Relaxed structures from a DFT study of Pt on Se's site in free-standing monolayer 2H-MoSe2

They can include metastable forms and reference structures, such as a clean host or a free molecule. Learned potentials proposed many of the starting structures, and made any amorphous part.

A slab (Mo36PtSe71, charge +2), relaxed in r2SCAN+rVV10:
108
Lattice="19.822 0 0 -9.911 17.1663 0 0 0 19" pbc="T T F"
Se 3.312 1.921 7.819
Se 16.519 1.912 7.828
Se -1.661 4.781 7.809
Se 1.669 4.769 7.818
Se -8.253 16.198 7.81
Se 8.263 16.21 7.828
Se 0.001 1.907 7.854
Se 6.613 1.91 7.86
Se 9.908 1.906 7.866
Se 13.213 1.915 7.864
Se 4.955 4.767 7.862
Se 8.259 4.771 7.869
Se 11.561 4.765 7.867
Se 14.859 4.767 7.857
Se -3.306 7.629 7.857
Se -0.001 7.627 7.854
Se 3.309 7.633 7.859
Se 6.61 7.627 7.868
Se 9.905 7.625 7.866
Se 13.21 7.633 7.863
Se -4.959 10.488 7.859
Se -1.651 10.495 7.86
Se 1.659 10.489 7.863
Se 4.953 10.487 7.865
Se 8.256 10.49 7.867
Se 11.564 10.485 7.864
Se -6.609 13.35 7.858
Se 6.614 13.346 7.864
Se 9.906 13.345 7.858
Se -3.299 13.35 7.86
Se 0.001 13.352 7.862
Se 3.308 13.356 7.867
Se -4.958 16.212 7.854
Se -1.65 16.219 7.864
Se 1.658 16.214 7.867
Se 4.954 16.211 7.861
Mo 3.282 0.013 9.496
Mo 6.599 0.002 9.518
Mo 9.917 0 9.527
Mo 13.223 0.011 9.525
Mo 16.527 0.005 9.508
Mo -1.677 2.907 9.473
Mo 1.677 2.876 9.47
Mo 4.95 2.851 9.514
Mo 8.258 2.863 9.527
Mo 11.558 2.857 9.527
Mo 14.883 2.857 9.516
Mo 0.001 5.695 9.495
Mo 3.294 5.722 9.513
Mo 6.602 5.719 9.527
Mo 9.914 5.721 9.529
Mo 13.215 5.726 9.523
Mo 16.519 5.712 9.509
Mo -4.952 8.582 9.52
Mo -1.652 8.584 9.515
Mo 1.65 8.574 9.517
Mo 4.957 8.58 9.527
Mo 8.26 8.585 9.529
Mo 11.555 8.578 9.526
Mo -6.606 11.447 9.52
Mo -3.31 11.44 9.52
Mo 0.006 11.442 9.521
Mo 3.308 11.449 9.526
Mo 6.601 11.441 9.526
Mo 9.915 11.441 9.523
Mo -4.956 14.304 9.516
Mo -1.65 14.311 9.522
Mo 1.65 14.304 9.525
Mo 4.97 14.306 9.525
Mo 8.264 14.321 9.516
Mo 11.555 14.31 9.51
Mo -9.885 17.12 9.473
Pt -0.034 1.886 11.191
Se 3.259 1.909 11.162
Se 6.598 1.906 11.181
Se 9.907 1.905 11.189
Se 13.226 1.916 11.182
Se 16.567 1.912 11.166
Se 1.631 4.73 11.162
Se -1.634 4.752 11.167
Se 4.944 4.761 11.175
Se 8.256 4.769 11.188
Se 11.567 4.766 11.186
Se 14.868 4.767 11.176
Se -3.297 7.619 11.174
Se -0.004 7.608 11.165
Se 3.297 7.622 11.18
Se 6.607 7.626 11.188
Se 9.908 7.627 11.191
Se 13.216 7.633 11.183
Se -4.958 10.488 11.183
Se -1.652 10.489 11.178
Se 1.655 10.483 11.18
Se 4.952 10.487 11.189
Se 8.259 10.494 11.186
Se 11.567 10.489 11.183
Se -0.003 13.349 11.183
Se -6.613 13.361 11.174
Se -3.304 13.352 11.178
Se 3.309 13.358 11.184
Se 6.621 13.356 11.182
Se 9.911 13.352 11.176
Se -8.265 16.236 11.168
Se -4.975 16.219 11.166
Se -1.657 16.218 11.181
Se 1.66 16.214 11.184
Se 4.967 16.218 11.178
Se 8.286 16.251 11.166

A slab (Mo36PtSe71, charge +2, net moment 2 μB), relaxed in r2SCAN+rVV10:
108
Lattice="19.822 0 0 -9.911 17.1663 0 0 0 19" pbc="T T F"
Se 3.312 1.914 7.818
Se 16.51 1.914 7.816
Se -1.662 4.773 7.816
Se 1.661 4.773 7.815
Se -8.26 16.203 7.817
Se 8.26 16.203 7.814
Se 0 1.908 7.858
Se 6.61 1.913 7.857
Se 9.911 1.909 7.858
Se 13.212 1.912 7.856
Se 4.959 4.771 7.856
Se 8.262 4.77 7.862
Se 11.56 4.769 7.861
Se 14.863 4.771 7.856
Se -3.309 7.63 7.856
Se 0 7.629 7.854
Se 3.309 7.63 7.857
Se 6.609 7.631 7.861
Se 9.911 7.63 7.859
Se 13.213 7.632 7.861
Se -4.956 10.49 7.857
Se -1.652 10.49 7.861
Se 1.653 10.49 7.86
Se 4.956 10.49 7.858
Se 8.259 10.488 7.861
Se 11.564 10.488 7.861
Se -6.61 13.347 7.857
Se 6.61 13.347 7.857
Se 9.911 13.348 7.855
Se -3.305 13.351 7.861
Se 0 13.352 7.858
Se 3.306 13.352 7.86
Se -4.955 16.213 7.853
Se -1.652 16.215 7.861
Se 1.652 16.214 7.861
Se 4.956 16.214 7.854
Mo 3.288 0.009 9.499
Mo 6.601 0.006 9.516
Mo 9.911 0.005 9.52
Mo 13.22 0.007 9.516
Mo 16.537 0.01 9.498
Mo 1.694 2.887 9.473
Mo 4.946 2.859 9.511
Mo 8.261 2.86 9.52
Mo 11.561 2.86 9.52
Mo 14.876 2.858 9.51
Mo 18.128 2.887 9.472
Mo -3.295 5.716 9.51
Mo 0 5.702 9.498
Mo 3.296 5.715 9.51
Mo 6.608 5.723 9.519
Mo 9.912 5.727 9.522
Mo 13.214 5.723 9.519
Mo -4.954 8.586 9.519
Mo -1.655 8.576 9.516
Mo 1.654 8.576 9.516
Mo 4.956 8.586 9.52
Mo 8.263 8.582 9.522
Mo 11.56 8.581 9.522
Mo -6.605 11.444 9.519
Mo -3.308 11.442 9.52
Mo 0.001 11.446 9.519
Mo 3.307 11.443 9.52
Mo 6.606 11.443 9.52
Mo 9.911 11.444 9.519
Mo -8.261 14.315 9.51
Mo -4.963 14.308 9.516
Mo -1.651 14.306 9.519
Mo 1.651 14.305 9.519
Mo 4.964 14.308 9.516
Mo 8.262 14.316 9.51
Mo 9.909 17.117 9.473
Pt 0 1.907 11.174
Se 3.27 1.907 11.165
Se 6.599 1.911 11.175
Se 9.911 1.908 11.183
Se 13.224 1.912 11.176
Se 16.553 1.907 11.165
Se -1.635 4.74 11.165
Se 1.634 4.741 11.167
Se 4.953 4.767 11.172
Se 8.26 4.768 11.18
Se 11.563 4.768 11.18
Se 14.869 4.767 11.171
Se -3.302 7.62 11.175
Se 0 7.614 11.167
Se 3.303 7.62 11.175
Se 6.607 7.63 11.18
Se 9.911 7.63 11.186
Se 13.216 7.63 11.18
Se -4.956 10.491 11.183
Se -1.652 10.486 11.177
Se 1.652 10.486 11.177
Se 4.956 10.491 11.183
Se 8.259 10.491 11.18
Se 11.563 10.491 11.18
Se -6.615 13.358 11.175
Se -3.308 13.354 11.176
Se 0 13.352 11.181
Se 3.309 13.354 11.177
Se 6.616 13.358 11.175
Se 9.911 13.355 11.172
Se -8.275 16.242 11.165
Se -4.968 16.22 11.169
Se -1.656 16.216 11.177
Se 1.656 16.215 11.177
Se 4.97 16.222 11.167
Se 8.275 16.242 11.167

A slab (Mo36PtSe71, charge +1, net moment 1 μB), relaxed in r2SCAN+rVV10:
108
Lattice="19.822 0 0 -9.911 17.1663 0 0 0 19" pbc="T T F"
Se 0.002 1.908 7.845
Se 3.313 1.919 7.817
Se 16.515 1.915 7.824
Se -1.663 4.778 7.808
Se 1.668 4.77 7.815
Se -8.256 16.197 7.809
Se 8.263 16.205 7.824
Se 6.612 1.91 7.858
Se 9.909 1.908 7.865
Se 13.212 1.912 7.861
Se 4.958 4.769 7.861
Se 8.259 4.769 7.867
Se 11.56 4.767 7.866
Se 14.861 4.768 7.857
Se -3.307 7.631 7.856
Se 0.001 7.627 7.854
Se 3.309 7.632 7.858
Se 6.609 7.628 7.867
Se 9.908 7.627 7.867
Se 13.211 7.631 7.863
Se -4.957 10.489 7.861
Se -1.651 10.493 7.859
Se 1.656 10.49 7.862
Se 4.956 10.488 7.865
Se 8.257 10.488 7.866
Se 11.563 10.486 7.863
Se -6.608 13.347 7.857
Se 6.611 13.346 7.861
Se 9.909 13.345 7.857
Se -3.301 13.351 7.859
Se 0.001 13.352 7.862
Se 3.307 13.353 7.865
Se -4.957 16.213 7.854
Se -1.65 16.216 7.862
Se 1.655 16.214 7.865
Se 4.955 16.211 7.857
Mo 3.28 0.012 9.492
Mo 6.602 0.004 9.515
Mo 9.914 0.001 9.523
Mo 13.223 0.008 9.52
Mo 16.531 0.006 9.5
Mo -1.673 2.897 9.465
Mo 1.675 2.876 9.463
Mo 4.949 2.853 9.51
Mo 8.258 2.861 9.524
Mo 11.562 2.859 9.524
Mo 14.876 2.858 9.512
Mo -3.299 5.715 9.507
Mo -0.001 5.695 9.491
Mo 3.295 5.72 9.51
Mo 6.605 5.721 9.524
Mo 9.911 5.721 9.526
Mo 13.215 5.724 9.521
Mo -4.955 8.581 9.519
Mo -1.653 8.581 9.513
Mo 1.653 8.577 9.514
Mo 4.955 8.58 9.524
Mo 8.26 8.583 9.526
Mo 11.56 8.581 9.524
Mo -6.608 11.445 9.519
Mo -3.306 11.443 9.519
Mo 0.003 11.442 9.519
Mo 3.307 11.445 9.523
Mo 6.605 11.443 9.524
Mo 9.913 11.443 9.521
Mo -8.263 14.312 9.507
Mo -4.958 14.305 9.513
Mo -1.651 14.308 9.519
Mo 1.653 14.306 9.522
Mo 4.966 14.307 9.52
Mo 8.262 14.314 9.512
Mo 9.931 17.129 9.466
Pt -0.022 1.892 11.192
Se 3.258 1.908 11.154
Se 6.597 1.907 11.177
Se 9.909 1.906 11.184
Se 13.226 1.913 11.178
Se 16.565 1.912 11.156
Se -1.633 4.744 11.159
Se 1.63 4.73 11.154
Se 4.946 4.762 11.17
Se 8.256 4.768 11.184
Se 11.566 4.767 11.182
Se 14.872 4.767 11.171
Se -3.298 7.62 11.171
Se -0.001 7.607 11.159
Se 3.298 7.62 11.176
Se 6.606 7.627 11.184
Se 9.91 7.628 11.186
Se 13.216 7.63 11.181
Se -4.956 10.49 11.178
Se -1.651 10.487 11.175
Se 1.653 10.484 11.176
Se 4.954 10.488 11.183
Se 8.26 10.492 11.182
Se 11.565 10.491 11.181
Se -6.613 13.36 11.171
Se -3.306 13.353 11.175
Se -0.001 13.35 11.178
Se 3.309 13.355 11.179
Se 6.618 13.358 11.178
Se 9.913 13.355 11.172
Se -8.271 16.24 11.16
Se -4.975 16.221 11.16
Se -1.657 16.216 11.177
Se 1.659 16.215 11.179
Se 4.97 16.22 11.171
Se 8.286 16.25 11.157

A slab (Mo36PtSe71), relaxed in r2SCAN+rVV10:
108
Lattice="19.822 0 0 -9.911 17.1663 0 0 0 19" pbc="T T F"
Se 0.001 1.907 7.815
Se 3.312 1.917 7.799
Se 6.61 1.909 7.842
Se 9.911 1.908 7.849
Se 13.212 1.909 7.841
Se 16.511 1.917 7.798
Se -1.665 4.771 7.798
Se 1.664 4.77 7.799
Se 4.958 4.769 7.844
Se 11.562 4.768 7.849
Se 14.864 4.769 7.842
Se -3.307 7.631 7.841
Se 0 7.628 7.838
Se 3.307 7.631 7.842
Se 13.214 7.629 7.849
Se -4.956 10.489 7.85
Se -1.653 10.49 7.845
Se 1.653 10.49 7.845
Se 4.957 10.489 7.85
Se 8.259 10.489 7.85
Se -6.607 13.347 7.842
Se -3.304 13.35 7.845
Se 6.608 13.347 7.841
Se 9.912 13.348 7.843
Se 0 13.351 7.847
Se 3.304 13.35 7.844
Se -8.264 16.2 7.8
Se -4.956 16.212 7.839
Se -1.652 16.213 7.845
Se 1.651 16.213 7.844
Se 4.957 16.212 7.838
Se 8.265 16.2 7.799
Se 8.26 4.768 7.85
Se 6.608 7.629 7.85
Se 9.911 7.629 7.853
Se 11.563 10.489 7.85
Mo 1.667 2.869 9.441
Mo 18.156 2.869 9.441
Mo 9.911 17.15 9.441
Mo 3.282 0.013 9.475
Mo 6.604 0.003 9.499
Mo 9.911 -0.001 9.504
Mo 13.218 0.003 9.497
Mo 16.541 0.012 9.473
Mo 4.949 2.856 9.492
Mo 8.256 2.86 9.506
Mo 11.566 2.86 9.505
Mo 14.874 2.855 9.49
Mo -3.296 5.719 9.491
Mo -0.001 5.697 9.474
Mo 3.296 5.718 9.492
Mo 6.606 5.721 9.506
Mo 9.911 5.72 9.508
Mo 13.215 5.721 9.504
Mo -4.954 8.58 9.505
Mo -1.654 8.579 9.498
Mo 1.654 8.579 9.498
Mo 4.954 8.58 9.506
Mo 8.258 8.583 9.509
Mo 11.564 8.583 9.509
Mo -6.609 11.446 9.506
Mo -3.303 11.443 9.504
Mo 0 11.441 9.503
Mo 3.304 11.444 9.504
Mo 6.609 11.446 9.506
Mo 9.911 11.444 9.505
Mo -8.258 14.313 9.492
Mo -4.96 14.305 9.499
Mo -1.654 14.306 9.503
Mo 1.654 14.306 9.502
Mo 4.96 14.305 9.497
Mo 8.259 14.313 9.491
Se 3.256 1.908 11.133
Se 16.567 1.908 11.131
Se -1.629 4.727 11.132
Se 1.627 4.726 11.132
Se 0 7.606 11.142
Se -4.975 16.224 11.142
Se 4.976 16.223 11.14
Se -8.284 16.254 11.132
Se 8.285 16.253 11.132
Pt 0.001 1.908 11.202
Se 6.595 1.907 11.158
Se 9.912 1.905 11.161
Se 13.227 1.907 11.156
Se 4.946 4.763 11.153
Se 8.257 4.766 11.164
Se 11.566 4.766 11.164
Se 14.876 4.763 11.151
Se -3.298 7.618 11.157
Se 3.297 7.619 11.157
Se 6.605 7.627 11.165
Se 9.911 7.628 11.165
Se 13.218 7.627 11.164
Se -4.954 10.49 11.162
Se -1.651 10.484 11.159
Se 1.651 10.485 11.159
Se 4.955 10.491 11.162
Se 8.259 10.493 11.165
Se 11.563 10.493 11.165
Se -6.613 13.361 11.158
Se -3.308 13.354 11.159
Se 0.001 13.351 11.158
Se 3.308 13.355 11.158
Se 6.614 13.362 11.156
Se 9.911 13.361 11.153
Se -1.657 16.214 11.159
Se 1.657 16.214 11.158

A slab (Mo36PtSe71, charge +1, net moment 1 μB), relaxed in HSE06:
108
Lattice="19.6876 0 0 -9.8438 17.05 0 0 0 19" pbc="T T F"
Se 0.002 1.895 7.834
Se 3.288 1.909 7.802
Se 6.567 1.898 7.84
Se 9.842 1.896 7.847
Se 13.122 1.9 7.843
Se 16.404 1.903 7.811
Se -1.652 4.745 7.791
Se 1.657 4.735 7.802
Se 4.924 4.737 7.845
Se 8.203 4.738 7.849
Se 11.482 4.736 7.849
Se 14.76 4.737 7.839
Se -3.285 7.579 7.84
Se 0.001 7.575 7.838
Se 3.287 7.58 7.84
Se 6.564 7.577 7.849
Se 9.841 7.576 7.848
Se 13.121 7.58 7.845
Se -4.924 10.418 7.843
Se -1.64 10.422 7.84
Se 1.645 10.419 7.844
Se 4.922 10.416 7.847
Se 8.202 10.417 7.849
Se 11.485 10.415 7.845
Se -6.564 13.257 7.84
Se -3.279 13.261 7.841
Se 0.001 13.262 7.844
Se 3.285 13.262 7.847
Se 6.567 13.255 7.843
Se 9.842 13.255 7.839
Se -8.201 16.089 7.791
Se -4.924 16.105 7.838
Se -1.639 16.106 7.844
Se 1.644 16.105 7.848
Se 4.92 16.102 7.837
Se 8.209 16.096 7.811
Mo -1.659 2.881 9.446
Mo 1.661 2.854 9.444
Mo -9.819 17.014 9.446
Mo 3.254 0.013 9.469
Mo 6.559 0.006 9.49
Mo 9.846 0.003 9.498
Mo 13.135 0.008 9.495
Mo 16.414 0.004 9.477
Mo 4.917 2.834 9.487
Mo 8.201 2.843 9.499
Mo 11.483 2.839 9.499
Mo 14.774 2.841 9.488
Mo -3.275 5.674 9.483
Mo -0.002 5.653 9.468
Mo 3.272 5.682 9.487
Mo 6.561 5.682 9.499
Mo 9.843 5.683 9.501
Mo 13.127 5.686 9.496
Mo -4.922 8.523 9.494
Mo -1.642 8.524 9.488
Mo 1.644 8.519 9.49
Mo 4.922 8.522 9.499
Mo 8.203 8.524 9.501
Mo 11.481 8.523 9.499
Mo -6.564 11.367 9.494
Mo -3.282 11.366 9.493
Mo 0.002 11.365 9.494
Mo 3.285 11.367 9.498
Mo 6.56 11.366 9.499
Mo 9.847 11.366 9.496
Mo -8.209 14.218 9.484
Mo -4.923 14.208 9.488
Mo -1.641 14.211 9.494
Mo 1.641 14.208 9.496
Mo 4.933 14.213 9.495
Mo 8.208 14.216 9.488
Se 3.237 1.895 11.124
Se 6.553 1.894 11.146
Se 13.135 1.9 11.146
Se 16.452 1.899 11.124
Se -1.622 4.715 11.132
Se 1.619 4.698 11.124
Se 4.913 4.731 11.139
Se 11.486 4.736 11.149
Se 14.77 4.736 11.14
Se -3.276 7.569 11.138
Se -0.001 7.556 11.126
Se 3.276 7.569 11.145
Se 13.126 7.579 11.149
Se -4.922 10.419 11.145
Se -1.64 10.416 11.143
Se 1.641 10.413 11.144
Se 8.204 10.421 11.149
Se 11.486 10.419 11.149
Se -6.568 13.269 11.138
Se -3.283 13.263 11.143
Se -0.001 13.26 11.146
Se 3.287 13.265 11.146
Se 6.573 13.267 11.146
Se 9.846 13.264 11.141
Se -8.212 16.13 11.132
Se -4.941 16.113 11.127
Se -1.646 16.106 11.144
Se 1.647 16.106 11.146
Se 4.934 16.11 11.142
Se 8.229 16.14 11.124
Pt -0.026 1.878 11.209
Se 9.841 1.894 11.151
Se 8.2 4.736 11.152
Se 6.561 7.575 11.152
Se 9.843 7.577 11.153
Se 4.92 10.417 11.151

A slab (Mo36PtSe71), relaxed in HSE06:
108
Lattice="19.6876 0 0 -9.8438 17.05 0 0 0 19" pbc="T T F"
Se 0.001 1.895 7.796
Se 3.287 1.907 7.781
Se 6.565 1.897 7.822
Se 9.844 1.896 7.83
Se 13.123 1.897 7.821
Se 16.402 1.906 7.781
Se -1.654 4.736 7.781
Se 1.653 4.735 7.782
Se 4.923 4.738 7.824
Se 8.204 4.737 7.831
Se 11.484 4.737 7.83
Se 14.764 4.737 7.823
Se -3.285 7.579 7.822
Se 0 7.577 7.818
Se 3.285 7.579 7.822
Se 6.564 7.578 7.831
Se 9.844 7.577 7.834
Se 13.124 7.578 7.831
Se -4.923 10.418 7.831
Se -1.641 10.42 7.825
Se 1.642 10.42 7.825
Se 4.924 10.419 7.83
Se 8.204 10.418 7.831
Se 11.484 10.418 7.831
Se -6.563 13.257 7.822
Se -3.281 13.26 7.825
Se 0 13.261 7.827
Se 3.282 13.26 7.825
Se 6.564 13.257 7.822
Se 9.844 13.259 7.824
Se -8.21 16.093 7.781
Se -4.923 16.104 7.818
Se -1.64 16.104 7.825
Se 1.64 16.104 7.824
Se 4.924 16.104 7.818
Se 8.212 16.092 7.781
Mo 3.259 0.014 9.446
Mo 16.43 0.013 9.445
Mo 1.65 2.847 9.417
Mo 18.038 2.847 9.416
Mo -0.001 5.657 9.446
Mo 9.845 17.04 9.416
Mo 6.559 0.004 9.47
Mo 9.844 -0.001 9.477
Mo 13.128 0.003 9.47
Mo 4.915 2.837 9.465
Mo 8.2 2.842 9.479
Mo 11.488 2.841 9.479
Mo 14.774 2.837 9.464
Mo -3.274 5.679 9.465
Mo 3.273 5.679 9.465
Mo 6.562 5.683 9.479
Mo 9.844 5.682 9.483
Mo 13.126 5.683 9.478
Mo -4.92 8.522 9.479
Mo -1.643 8.521 9.47
Mo 1.643 8.521 9.47
Mo 4.921 8.522 9.479
Mo 8.203 8.525 9.483
Mo 11.486 8.525 9.483
Mo -6.564 11.369 9.479
Mo -3.281 11.367 9.477
Mo 0 11.364 9.475
Mo 3.282 11.367 9.477
Mo 6.565 11.369 9.479
Mo 9.844 11.367 9.479
Mo -8.203 14.217 9.465
Mo -4.926 14.209 9.47
Mo -1.643 14.209 9.475
Mo 1.643 14.21 9.475
Mo 4.927 14.209 9.47
Mo 8.203 14.217 9.465
Se 3.233 1.895 11.097
Se 6.55 1.894 11.123
Se 9.844 1.893 11.127
Se 13.138 1.894 11.122
Se 16.455 1.895 11.096
Se -1.617 4.695 11.097
Se 1.616 4.694 11.097
Se 4.912 4.731 11.119
Se 8.2 4.734 11.131
Se 11.488 4.734 11.13
Se 14.775 4.73 11.118
Se -3.275 7.567 11.123
Se 0 7.555 11.106
Se 3.275 7.567 11.123
Se 6.56 7.576 11.131
Se 9.844 7.577 11.132
Se 13.128 7.575 11.13
Se -4.921 10.42 11.127
Se -1.639 10.414 11.124
Se 1.64 10.414 11.124
Se 4.922 10.42 11.127
Se 8.204 10.423 11.131
Se 11.484 10.423 11.131
Se -6.569 13.272 11.123
Se -3.285 13.264 11.124
Se 0 13.261 11.123
Se 3.286 13.265 11.124
Se 6.569 13.272 11.122
Se 9.844 13.272 11.118
Se -8.227 16.145 11.096
Se -4.943 16.115 11.106
Se -1.646 16.105 11.124
Se 1.646 16.105 11.123
Se 4.943 16.115 11.106
Se 8.228 16.145 11.096
Pt 0.001 1.894 11.219

A slab (Mo36PtSe71, charge +2), relaxed in HSE06:
108
Lattice="19.6876 0 0 -9.8438 17.05 0 0 0 19" pbc="T T F"
Se -0.002 1.892 7.826
Se 3.286 1.91 7.794
Se 6.568 1.897 7.832
Se 9.841 1.894 7.838
Se 13.124 1.902 7.835
Se 16.408 1.902 7.799
Se -1.65 4.744 7.787
Se 1.657 4.733 7.794
Se 4.921 4.735 7.835
Se 8.203 4.74 7.841
Se 11.485 4.734 7.841
Se 14.76 4.734 7.832
Se -3.281 7.576 7.832
Se -0.001 7.573 7.828
Se 3.286 7.581 7.832
Se 6.567 7.576 7.84
Se 9.839 7.574 7.84
Se 13.122 7.581 7.838
Se -4.926 10.416 7.834
Se -1.64 10.424 7.833
Se 1.648 10.418 7.835
Se 4.92 10.415 7.838
Se 8.202 10.419 7.841
Se 11.487 10.414 7.838
Se -6.564 13.261 7.832
Se -3.276 13.259 7.833
Se -0.001 13.26 7.834
Se 3.285 13.265 7.838
Se 6.57 13.256 7.835
Se 9.84 13.255 7.831
Se -8.2 16.09 7.786
Se -4.925 16.103 7.828
Se -1.639 16.109 7.836
Se 1.647 16.104 7.838
Se 4.921 16.102 7.832
Se 8.21 16.099 7.798
Mo -1.66 2.875 9.439
Mo 1.656 2.852 9.438
Mo 9.862 17.014 9.438
Mo 3.258 0.016 9.462
Mo 6.555 0.003 9.483
Mo 9.85 0 9.491
Mo 13.134 0.011 9.488
Mo 16.419 0.007 9.47
Mo 4.918 2.832 9.479
Mo 8.202 2.845 9.492
Mo 11.48 2.837 9.492
Mo 14.781 2.836 9.481
Mo 0.003 5.653 9.462
Mo 3.272 5.683 9.479
Mo 6.558 5.681 9.492
Mo 9.847 5.682 9.495
Mo 13.128 5.688 9.49
Mo 16.409 5.672 9.477
Mo -4.917 8.522 9.488
Mo -1.64 8.527 9.482
Mo 1.64 8.517 9.483
Mo 4.925 8.521 9.492
Mo 8.205 8.527 9.495
Mo 11.478 8.521 9.493
Mo -6.561 11.371 9.488
Mo -3.287 11.363 9.487
Mo 0.006 11.364 9.487
Mo 3.286 11.371 9.491
Mo 6.556 11.365 9.492
Mo 9.849 11.365 9.49
Mo -4.921 14.207 9.482
Mo -1.639 14.214 9.487
Mo 1.638 14.207 9.489
Mo 4.936 14.209 9.488
Mo 8.208 14.223 9.481
Mo 11.476 14.216 9.477
Se 3.236 1.898 11.119
Se 6.554 1.893 11.139
Se 9.84 1.892 11.147
Se 13.137 1.902 11.141
Se 16.458 1.896 11.122
Se -1.62 4.712 11.123
Se 1.621 4.696 11.119
Se 4.911 4.729 11.134
Se 8.2 4.738 11.146
Se 11.489 4.734 11.145
Se 14.77 4.732 11.136
Se -3.273 7.566 11.134
Se -0.002 7.555 11.122
Se 3.276 7.57 11.139
Se 6.563 7.574 11.146
Se 9.841 7.575 11.15
Se 13.127 7.581 11.144
Se -4.923 10.417 11.142
Se -1.64 10.419 11.138
Se 1.644 10.412 11.139
Se 4.918 10.416 11.146
Se 8.203 10.424 11.144
Se 11.489 10.419 11.143
Se -6.569 13.273 11.134
Se -3.281 13.262 11.138
Se -0.003 13.259 11.141
Se 3.287 13.267 11.141
Se 6.576 13.268 11.14
Se 9.843 13.265 11.136
Se -8.213 16.133 11.123
Se -4.942 16.111 11.123
Se -1.646 16.109 11.139
Se 1.65 16.104 11.141
Se 4.935 16.109 11.133
Se 8.23 16.145 11.122
Pt -0.024 1.875 11.214

A slab (Mo36PtSe71, charge -1, net moment 1 μB), relaxed in r2SCAN+rVV10:
108
Lattice="19.822 0 0 -9.911 17.1663 0 0 0 19" pbc="T T F"
Se 3.345 1.904 7.807
Se 16.477 1.904 7.808
Se -1.661 4.781 7.832
Se 1.661 4.779 7.833
Se -8.261 16.21 7.83
Se 8.261 16.21 7.831
Se 0 1.931 7.855
Se 6.626 1.901 7.859
Se 9.911 1.903 7.87
Se 13.196 1.901 7.859
Se 4.962 4.769 7.867
Se 8.262 4.769 7.874
Se 11.559 4.77 7.873
Se 14.859 4.77 7.866
Se -3.308 7.633 7.87
Se 0 7.633 7.865
Se 3.308 7.632 7.871
Se 6.609 7.634 7.879
Se 9.911 7.635 7.882
Se 13.212 7.634 7.878
Se -4.957 10.492 7.879
Se -1.652 10.491 7.874
Se 1.653 10.49 7.874
Se 4.957 10.492 7.88
Se 8.26 10.496 7.882
Se 11.562 10.496 7.881
Se -3.3 13.347 7.871
Se 0.001 13.346 7.874
Se 3.301 13.347 7.872
Se -6.605 13.352 7.87
Se 6.606 13.352 7.872
Se 9.911 13.359 7.877
Se -4.948 16.207 7.863
Se -1.647 16.205 7.868
Se 1.648 16.205 7.868
Se 4.948 16.206 7.863
Mo 3.3 0.011 9.501
Mo 6.615 -0.001 9.52
Mo 13.207 -0.001 9.52
Mo 16.521 0.012 9.502
Mo 4.969 2.842 9.508
Mo 14.853 2.843 9.507
Mo 1.735 2.855 9.458
Mo 8.263 2.857 9.527
Mo 11.559 2.858 9.527
Mo 18.087 2.858 9.456
Mo -3.302 5.72 9.515
Mo 0 5.719 9.507
Mo 3.301 5.719 9.516
Mo 6.61 5.721 9.528
Mo 9.911 5.722 9.533
Mo 13.211 5.721 9.527
Mo -4.955 8.583 9.533
Mo -1.651 8.582 9.526
Mo 1.651 8.582 9.527
Mo 4.955 8.583 9.534
Mo 8.259 8.588 9.538
Mo 11.563 8.588 9.537
Mo -3.301 11.445 9.532
Mo 0 11.441 9.531
Mo 3.302 11.445 9.533
Mo -6.608 11.451 9.535
Mo 6.608 11.451 9.536
Mo 9.911 11.453 9.536
Mo -8.252 14.322 9.521
Mo -4.951 14.303 9.524
Mo -1.651 14.302 9.528
Mo 1.652 14.302 9.529
Mo 4.952 14.304 9.525
Mo 8.254 14.322 9.522
Mo 0 17.161 9.527
Mo 9.913 17.156 9.477
Se -1.638 4.719 11.149
Se 1.636 4.718 11.149
Pt 0.002 1.934 11.169
Se 3.29 1.9 11.17
Se 6.607 1.902 11.179
Se 9.911 1.902 11.184
Se 13.215 1.903 11.179
Se 16.532 1.902 11.169
Se 4.95 4.753 11.168
Se 8.258 4.765 11.186
Se 11.564 4.765 11.186
Se 14.872 4.755 11.168
Se -3.298 7.617 11.182
Se 0 7.615 11.175
Se 3.297 7.616 11.183
Se 6.605 7.626 11.19
Se 9.911 7.631 11.192
Se 13.217 7.626 11.189
Se -4.954 10.492 11.189
Se -1.651 10.485 11.187
Se 1.651 10.485 11.188
Se 4.955 10.492 11.19
Se 8.26 10.499 11.193
Se 11.563 10.499 11.193
Se 0 13.349 11.186
Se -6.609 13.368 11.184
Se -3.304 13.353 11.187
Se 3.304 13.353 11.187
Se 6.61 13.368 11.185
Se 9.912 13.375 11.179
Se -4.963 16.22 11.166
Se -1.653 16.211 11.183
Se 1.654 16.211 11.183
Se 4.964 16.22 11.167
Se -8.275 16.265 11.163
Se 8.276 16.266 11.162
